Computed properties of Ba2SiTeS3 (Cc)

This crystal was built from Sr2SiS4 (Ama2; itself a constructed crystal) by replacing Sr by Ba, then replacing 25% of the S by Te in an ordered pattern.

How was it computed?
We optimised the atoms and lattice with plane-wave r2SCAN in VASP, keeping the symmetry. We then ran the hybrid HSE06 (VASP) on the result.

Computing times, on virtual CPUs of a shared Intel Xeon server
Method | k-points | One run
r2SCAN (VASP) | 3×5×5 | 3.4 min on 12 CPUs
SCAN (VASP) | 3×5×5 | 37 min on 4 CPUs
TASK (VASP) | 3×5×5 | 13 min on 4 CPUs
HSE06 (VASP) | 2×3×3 | 7.7 min on 16 CPUs
One run is the wall time to compute the 14-atom cell from scratch, at fixed geometry with those k-points, plus any analysis of its bands, orbitals and charges, which differs between methods. Semilocal runs correct the energies, forces and stresses of HSE06 (VASP) for a coarse k-mesh, and a single run's time leaves them out.

Spin-orbit coupling is left out of the properties listed below, though the crystal holds Te. The formation energy's elemental references include the S8 molecule. The HSE06 k-mesh is coarse, which can put its gap about 0.05 eV off.

Where are the atoms?
The crystal is monoclinic (Cc). Its primitive cell in extended XYZ format, in Å:
14
Lattice="10.5258 0 -0.0996 -0.0362 5.3723 3.7815 -0.0362 -5.3723 3.7815" pbc="T T T"
Si 2.752 -2.357 3.396
Si 8.015 2.357 3.346
S 2.557 1.066 6.359
S 7.82 -1.066 6.309
S 2.75 -0.957 1.764
S 8.013 0.957 1.715
S 9.657 2.296 4.681
S 4.394 -2.296 4.731
Te 0.617 -1.949 4.694
Te 5.88 1.949 4.644
Ba 10.521 -0.002 -0.062
Ba 5.258 0.002 -0.012
Ba 2.489 1.774 3.423
Ba 7.752 -1.774 3.373

What is known of its stability?
At 0 K, the machine-learned potential PET-OMat-S finds no imaginary vibration in a supercell of 56 atoms. Its r2SCAN energy of mixing from Ba2SiS4 and Ba2SiTe4 in the Ama2 structure is −11 meV/atom.

What does the calculation predict?
Method | Band gap (eV) | Formation energy (eV/atom) | Volume per atom (Å³) | Harmonic-mean electron mass (m_e)
r2SCAN | 3.06 | −1.712 | 30.54 | 1.004
HSE06 | 3.59 | n/a | n/a | n/a

In r2SCAN the gap is indirect; the valence edge is mainly S p and Te p. The hybrid DD-r2SCANH in the program VASP has no result, as it needs a permittivity, and no sound one was reached.